Relaxed structures from a DFT study of the CsCl-type RhAl(110) / Si-terminated fluorite NiSi2(111) junction

They can include metastable forms and reference structures, such as a clean host or a free molecule. Learned potentials proposed many of the starting structures, and made any amorphous part.

The stack (39 Al, 32 Ni, 39 Rh and 64 Si atoms), relaxed in r2SCAN under constraints:
174
Lattice="9.9776 0 0 -1.6178 10.0668 0 0 0 35" pbc="T T F"
Rh 3.64 0.629 6.5
Al 8.629 0.629 6.5
Rh 0.944 1.888 6.5
Al 5.933 1.888 6.5
Al 3.236 3.146 6.5
Rh 8.225 3.146 6.5
Al 0.539 4.404 6.5
Rh 5.528 4.404 6.5
Rh 2.832 5.663 6.5
Al 7.82 5.663 6.5
Rh 0.135 6.921 6.5
Al 5.124 6.921 6.5
Al 2.427 8.179 6.5
Rh 7.416 8.179 6.5
Al -0.27 9.438 6.5
Rh 4.719 9.438 6.5
Rh 0 0 8.606
Al 4.989 0 8.606
Al 2.292 1.258 8.606
Rh 7.281 1.258 8.606
Al -0.404 2.517 8.606
Rh 4.584 2.517 8.606
Rh 1.888 3.775 8.606
Al 6.877 3.775 8.606
Rh -0.809 5.033 8.606
Al 4.18 5.033 8.606
Al 1.483 6.292 8.606
Rh 6.472 6.292 8.606
Al -1.213 7.55 8.606
Rh 3.775 7.55 8.606
Rh 1.079 8.808 8.606
Al 6.068 8.808 8.606
Rh 3.647 0.632 10.716
Al 8.613 0.642 10.706
Rh 0.945 1.882 10.693
Al 5.921 1.897 10.711
Al 3.232 3.144 10.706
Rh 8.212 3.146 10.712
Al 0.56 4.378 10.706
Rh 5.522 4.415 10.711
Rh 2.846 5.671 10.719
Al 7.817 5.652 10.677
Rh 0.144 6.891 10.681
Al 5.109 6.928 10.704
Al 2.435 8.182 10.7
Rh 7.41 8.187 10.678
Al -0.246 9.438 10.677
Rh 4.707 9.439 10.718
Rh 0.036 0.006 12.724
Rh 6.483 6.303 12.745
Al -1.194 7.561 12.707
Rh 7.259 1.27 12.802
Rh 4.585 2.525 12.788
Al 9.527 2.514 12.84
Rh 1.871 3.741 12.789
Rh 9.162 4.992 12.772
Al 1.532 6.261 12.816
Rh 1.105 8.812 12.756
Al 6.064 8.834 12.813
Al 4.98 0.017 12.914
Al 2.366 1.269 12.909
Al 6.837 3.758 12.898
Al 4.141 5.013 12.892
Rh 3.772 7.57 12.858
Al 7.932 5.74 14.74
Al 8.627 0.639 14.791
Al 5.224 6.905 14.828
Rh 0.188 6.955 14.753
Rh 7.514 8.2 14.784
Al -0.222 9.486 14.846
Rh 0.783 1.839 14.868
Al 0.598 4.401 14.877
Rh 5.483 4.475 14.982
Rh 2.8 5.634 15.005
Al 2.384 8.324 15.021
Rh 4.831 9.426 15.015
Al 4.893 1.785 15.077
Rh 8.08 3.13 15.124
Si 3.773 3.989 16.607
Si 3.095 0.259 16.723
Si 6.741 1.474 16.702
Si 0.05 2.775 16.858
Si 7.136 5.028 16.886
Si 0.9 6.533 16.867
Si 4.253 7.933 16.917
Si 7.842 9.009 16.919
Ni 0.922 0.661 17.53
Ni 4.472 1.938 17.533
Ni 1.596 4.437 17.511
Ni 5.034 5.737 17.525
Ni 8.589 6.87 17.456
Ni 2.162 8.268 17.723
Ni 5.724 9.52 17.676
Ni 7.974 3.141 17.786
Si 2.321 2.364 18.25
Si -0.565 4.873 18.303
Si 2.928 6.149 18.333
Si 6.461 7.374 18.289
Si 0.003 8.643 18.301
Si 8.764 1.09 18.385
Si 5.776 3.617 18.377
Si 3.563 9.973 18.398
Si 1.568 4.468 19.837
Si 8.609 6.966 19.808
Si 0.905 0.697 19.855
Si 4.429 1.95 19.871
Si 5.065 5.717 19.854
Si 5.705 9.504 19.933
Si 7.968 3.192 19.992
Si 2.174 8.27 19.965
Ni 2.286 2.39 20.649
Ni 8.74 1.108 20.711
Ni 5.8 3.655 20.702
Ni -0.588 4.915 20.658
Ni 2.932 6.167 20.687
Ni 6.465 7.405 20.65
Ni -0.008 8.676 20.658
Ni 3.564 9.962 20.73
Si 3.013 0.313 21.453
Si 6.575 1.576 21.471
Si 0.149 2.827 21.451
Si 3.658 4.089 21.466
Si 7.22 5.344 21.451
Si 0.777 6.608 21.456
Si 4.318 7.862 21.46
Si 7.848 9.101 21.468
Si 8.717 1.154 23.012
Si 2.279 2.412 23.012
Si 5.818 3.671 23.012
Si -0.62 4.929 23.012
Si 2.92 6.187 23.012
Si 6.459 7.446 23.012
Si 0.021 8.704 23.012
Si 3.56 9.962 23.012
Ni 3.027 0.335 23.79
Ni 6.566 1.594 23.79
Ni 0.128 2.852 23.79
Ni 3.667 4.11 23.79
Ni 7.207 5.369 23.79
Ni 0.769 6.627 23.79
Ni 4.308 7.885 23.79
Ni 7.847 9.144 23.79
Si 0.876 0.775 24.567
Si 4.415 2.034 24.567
Si 7.955 3.292 24.567
Si 1.516 4.55 24.567
Si 5.056 5.809 24.567
Si 8.595 7.067 24.567
Si 2.157 8.325 24.567
Si 5.696 9.584 24.567
Si 3.02 0.363 26.121
Si 6.56 1.621 26.121
Si 0.121 2.879 26.121
Si 3.661 4.138 26.121
Si 7.2 5.396 26.121
Si 0.762 6.654 26.121
Si 4.301 7.913 26.121
Si 7.841 9.171 26.121
Ni 0.869 0.802 26.899
Ni 4.409 2.061 26.899
Ni 7.948 3.319 26.899
Ni 1.51 4.577 26.899
Ni 5.049 5.836 26.899
Ni 8.589 7.094 26.899
Ni 2.15 8.352 26.899
Ni 5.69 9.611 26.899
Si 8.696 1.242 27.676
Si 2.258 2.501 27.676
Si 5.797 3.759 27.676
Si -0.641 5.017 27.676
Si 2.898 6.276 27.676
Si 6.437 7.534 27.676
Si -0.001 8.792 27.676
Si 3.539 10.051 27.676

The stack (40 Al, 31 Ni, 40 Rh and 62 Si atoms), relaxed in r2SCAN under constraints:
173
Lattice="9.9776 0 0 -1.6178 10.0668 0 0 0 35" pbc="T T F"
Rh 3.64 0.629 6.5
Al 8.629 0.629 6.5
Rh 0.944 1.888 6.5
Al 5.933 1.888 6.5
Al 3.236 3.146 6.5
Rh 8.225 3.146 6.5
Al 0.539 4.404 6.5
Rh 5.528 4.404 6.5
Rh 2.832 5.663 6.5
Al 7.82 5.663 6.5
Rh 0.135 6.921 6.5
Al 5.124 6.921 6.5
Al 2.427 8.179 6.5
Rh 7.416 8.179 6.5
Al -0.27 9.438 6.5
Rh 4.719 9.438 6.5
Rh 0 0 8.606
Al 4.989 0 8.606
Al 2.292 1.258 8.606
Rh 7.281 1.258 8.606
Al -0.404 2.517 8.606
Rh 4.584 2.517 8.606
Rh 1.888 3.775 8.606
Al 6.877 3.775 8.606
Rh -0.809 5.033 8.606
Al 4.18 5.033 8.606
Al 1.483 6.292 8.606
Rh 6.472 6.292 8.606
Al -1.213 7.55 8.606
Rh 3.775 7.55 8.606
Rh 1.079 8.808 8.606
Al 6.068 8.808 8.606
Rh 3.65 0.632 10.712
Al 8.615 0.637 10.701
Rh 0.948 1.893 10.698
Al 5.924 1.896 10.722
Al 3.249 3.142 10.72
Rh 8.217 3.135 10.712
Al 0.555 4.393 10.706
Rh 5.522 4.405 10.711
Rh 2.835 5.652 10.724
Al 7.821 5.654 10.676
Rh 0.153 6.917 10.696
Al 5.106 6.92 10.698
Al 2.432 8.177 10.706
Rh 7.406 8.187 10.675
Al -0.261 9.444 10.689
Rh 4.709 9.443 10.715
Rh 6.48 6.3 12.739
Al -1.21 7.561 12.711
Rh -0.002 0.014 12.752
Al 2.29 1.271 12.809
Rh 7.267 1.264 12.841
Rh 4.592 2.526 12.83
Al 9.562 2.509 12.834
Rh 1.89 3.746 12.834
Al 6.85 3.774 12.839
Rh 9.165 5.005 12.761
Al 1.528 6.269 12.836
Rh 3.762 7.532 12.828
Rh 1.092 8.827 12.787
Al 6.043 8.816 12.798
Al 4.167 5.011 12.893
Al 3.395 10.062 12.863
Al 7.875 5.733 14.798
Rh 0.136 6.939 14.757
Rh 7.455 8.18 14.759
Al 8.553 0.618 14.943
Rh 3.634 0.705 14.856
Rh 0.877 1.891 14.92
Al 0.558 4.424 14.907
Rh 5.571 4.355 14.947
Al 5.204 6.799 14.862
Rh 4.744 9.314 14.935
Al -0.312 9.473 14.891
Rh 8.201 3.148 14.987
Rh 2.813 5.615 15.01
Al 2.342 8.227 15.029
Al 5.921 1.819 15.18
Al 3.278 3.165 15.229
Si -0.286 2.68 16.846
Si 7.248 4.49 16.854
Si 0.776 6.407 16.876
Si 4.186 7.877 16.881
Si 7.724 8.913 16.921
Si 2.991 0.074 16.969
Ni 4.985 5.703 17.381
Ni 8.439 6.725 17.405
Ni 0.818 0.53 17.496
Ni 4.362 1.804 17.456
Ni 1.418 4.274 17.456
Ni 5.625 9.505 17.61
Ni 2.073 8.078 17.726
Si 2.236 2.248 18.216
Si 5.613 3.527 18.201
Si -0.695 4.73 18.243
Si 2.858 5.948 18.209
Si 6.33 7.325 18.236
Si 8.595 1.108 18.289
Si -0.121 8.487 18.256
Si 3.489 9.875 18.331
Si 7.825 3.068 19.691
Si 4.956 5.577 19.7
Si 0.779 0.599 19.784
Si 4.322 1.835 19.756
Si 1.469 4.325 19.767
Si 8.473 6.841 19.753
Si 5.593 9.404 19.849
Si 2.081 8.129 19.937
Ni 8.628 1.012 20.638
Ni 2.185 2.258 20.613
Ni 5.709 3.528 20.588
Ni -0.726 4.766 20.556
Ni 2.831 6.02 20.615
Ni 6.331 7.291 20.585
Ni -0.127 8.554 20.588
Ni 3.45 9.84 20.664
Si 2.904 0.185 21.378
Si 6.467 1.469 21.385
Si 0.03 2.709 21.38
Si 3.571 3.958 21.38
Si 7.094 5.216 21.368
Si 0.661 6.468 21.358
Si 4.199 7.734 21.385
Si 7.728 8.995 21.38
Si 8.606 1.033 22.932
Si 2.168 2.291 22.932
Si 5.707 3.55 22.932
Si -0.731 4.808 22.932
Si 2.808 6.066 22.932
Si 6.348 7.325 22.932
Si -0.09 8.583 22.932
Si 3.449 9.841 22.932
Ni 2.916 0.214 23.71
Ni 6.455 1.473 23.71
Ni 0.017 2.731 23.71
Ni 3.556 3.989 23.71
Ni 7.096 5.248 23.71
Ni 0.657 6.506 23.71
Ni 4.197 7.764 23.71
Ni 7.736 9.023 23.71
Si 0.765 0.654 24.488
Si 4.304 1.913 24.488
Si 7.843 3.171 24.488
Si 1.405 4.429 24.488
Si 4.945 5.688 24.488
Si 8.484 6.946 24.488
Si 2.046 8.204 24.488
Si 5.585 9.463 24.488
Si 2.909 0.242 26.041
Si 6.448 1.5 26.041
Si 0.01 2.758 26.041
Si 3.55 4.017 26.041
Si 7.089 5.275 26.041
Si 0.651 6.533 26.041
Si 4.19 7.792 26.041
Si 7.73 9.05 26.041
Ni 0.758 0.681 26.819
Ni 4.297 1.94 26.819
Ni 7.837 3.198 26.819
Ni 1.399 4.456 26.819
Ni 4.938 5.715 26.819
Ni 8.477 6.973 26.819
Ni 2.039 8.231 26.819
Ni 5.579 9.49 26.819
Si 8.585 1.121 27.597
Si 2.146 2.38 27.597
Si 5.686 3.638 27.597
Si -0.752 4.896 27.597
Si 2.787 6.155 27.597
Si 6.326 7.413 27.597
Si -0.112 8.671 27.597
Si 3.428 9.93 27.597

One of the parted halves (40 Al and 40 Rh atoms), relaxed in r2SCAN with the first 32 atoms held:
80
Lattice="9.9776 0 0 -1.6178 10.0668 0 0 0 35" pbc="T T F"
Rh 3.64 0.629 6.5
Al 8.629 0.629 6.5
Rh 0.944 1.888 6.5
Al 5.933 1.888 6.5
Al 3.236 3.146 6.5
Rh 8.225 3.146 6.5
Al 0.539 4.404 6.5
Rh 5.528 4.404 6.5
Rh 2.832 5.663 6.5
Al 7.82 5.663 6.5
Rh 0.135 6.921 6.5
Al 5.124 6.921 6.5
Al 2.427 8.179 6.5
Rh 7.416 8.179 6.5
Al -0.27 9.438 6.5
Rh 4.719 9.438 6.5
Rh 0 0 8.606
Al 4.989 0 8.606
Al 2.292 1.258 8.606
Rh 7.281 1.258 8.606
Al -0.404 2.517 8.606
Rh 4.584 2.517 8.606
Rh 1.888 3.775 8.606
Al 6.877 3.775 8.606
Rh -0.809 5.033 8.606
Al 4.18 5.033 8.606
Al 1.483 6.292 8.606
Rh 6.472 6.292 8.606
Al -1.213 7.55 8.606
Rh 3.775 7.55 8.606
Rh 1.079 8.808 8.606
Al 6.068 8.808 8.606
Rh 3.64 0.629 10.699
Al 8.629 0.629 10.708
Rh 0.944 1.887 10.699
Al 5.932 1.887 10.708
Al 3.236 3.145 10.708
Rh 8.225 3.145 10.699
Al 0.539 4.404 10.708
Rh 5.528 4.404 10.7
Rh 2.831 5.662 10.7
Al 7.82 5.662 10.708
Rh 0.135 6.921 10.7
Al 5.123 6.92 10.708
Al 2.427 8.179 10.708
Rh 7.416 8.179 10.7
Al -0.27 9.437 10.708
Rh 4.719 9.437 10.7
Rh 0 -0.001 12.772
Al 2.292 1.257 12.837
Rh 7.281 1.257 12.772
Al -0.405 2.516 12.837
Rh 4.584 2.516 12.772
Rh 1.887 3.774 12.772
Al 6.876 3.774 12.837
Al 4.179 5.032 12.837
Rh 9.168 5.032 12.771
Al 1.483 6.291 12.837
Rh 6.472 6.291 12.772
Rh 3.775 7.549 12.772
Al 8.763 7.549 12.837
Rh 1.078 8.807 12.772
Al 6.067 8.807 12.837
Al 3.37 10.066 12.837
Rh 3.64 0.628 14.824
Rh 0.943 1.886 14.824
Rh 8.224 3.145 14.824
Rh 5.528 4.403 14.824
Rh 2.831 5.661 14.824
Rh 0.134 6.919 14.824
Rh 7.415 8.178 14.824
Rh 4.718 9.436 14.824
Al 8.628 0.628 14.991
Al 5.932 1.886 14.991
Al 3.235 3.144 14.991
Al 0.539 4.403 14.991
Al 7.819 5.661 14.991
Al 5.123 6.92 14.991
Al 2.426 8.178 14.991
Al -0.27 9.436 14.991

One of the parted halves (32 Ni and 64 Si atoms), relaxed in r2SCAN with the first 48 atoms held:
96
Lattice="9.9776 0 0 -1.6178 10.0668 0 0 0 35" pbc="T T F"
Si 1.477 1.241 23.165
Si 5.016 2.5 23.165
Si 8.555 3.758 23.165
Si 2.117 5.016 23.165
Si 5.656 6.275 23.165
Si -0.782 7.533 23.165
Si 2.758 8.791 23.165
Si 6.297 10.05 23.165
Ni 5.764 0.423 23.943
Ni 9.303 1.681 23.943
Ni 2.865 2.939 23.943
Ni 6.404 4.198 23.943
Ni -0.034 5.456 23.943
Ni 3.505 6.715 23.943
Ni 7.045 7.973 23.943
Ni 0.607 9.231 23.943
Si 3.613 0.863 24.721
Si 7.152 2.121 24.721
Si 0.714 3.379 24.721
Si 4.253 4.638 24.721
Si 7.793 5.896 24.721
Si 1.354 7.154 24.721
Si 4.894 8.413 24.721
Si -1.544 9.671 24.721
Si 5.757 0.45 26.275
Si 9.297 1.708 26.275
Si 2.858 2.967 26.275
Si 6.398 4.225 26.275
Si -0.041 5.483 26.275
Si 3.499 6.742 26.275
Si 7.038 8 26.275
Si 0.6 9.258 26.275
Ni 3.606 0.89 27.052
Ni 7.146 2.148 27.052
Ni 0.707 3.406 27.052
Ni 4.247 4.665 27.052
Ni 7.786 5.923 27.052
Ni 1.348 7.182 27.052
Ni 4.887 8.44 27.052
Ni -1.551 9.698 27.052
Si 7.893 0.071 27.83
Si 1.455 1.33 27.83
Si 4.995 2.588 27.83
Si 8.534 3.846 27.83
Si 2.096 5.105 27.83
Si 5.635 6.363 27.83
Si -0.803 7.621 27.83
Si 2.736 8.88 27.83
Si 5.788 0.33 17.06
Si 9.328 1.588 17.059
Si 2.889 2.847 17.06
Si 6.429 4.105 17.059
Si -0.01 5.363 17.06
Si 3.53 6.621 17.059
Si 7.069 7.88 17.059
Si 0.631 9.138 17.06
Ni 3.639 0.763 17.768
Ni 7.178 2.02 17.767
Ni 0.74 3.279 17.768
Ni 4.279 4.537 17.768
Ni 7.819 5.796 17.768
Ni 1.38 7.054 17.768
Ni 4.92 8.312 17.768
Ni -1.518 9.571 17.768
Si 1.489 1.199 18.469
Si 5.028 2.457 18.469
Si 8.567 3.715 18.469
Si 2.129 4.974 18.469
Si 5.668 6.232 18.469
Si -0.77 7.491 18.469
Si 2.77 8.749 18.469
Si 6.309 10.007 18.469
Si 3.633 0.779 20.05
Si 7.173 2.038 20.051
Si 0.735 3.296 20.051
Si 4.274 4.555 20.051
Si 7.813 5.813 20.051
Si 1.375 7.071 20.051
Si 4.914 8.33 20.051
Si -1.524 9.588 20.051
Ni 1.483 1.215 20.835
Ni 5.023 2.473 20.835
Ni 8.562 3.731 20.835
Ni 2.124 4.99 20.835
Ni 5.663 6.249 20.835
Ni -0.775 7.507 20.835
Ni 2.764 8.765 20.835
Ni 6.303 10.024 20.835
Si 5.771 0.394 21.615
Si 9.311 1.652 21.615
Si 2.872 2.911 21.615
Si 6.412 4.169 21.615
Si -0.026 5.428 21.615
Si 3.513 6.686 21.615
Si 7.052 7.944 21.615
Si 0.614 9.202 21.615
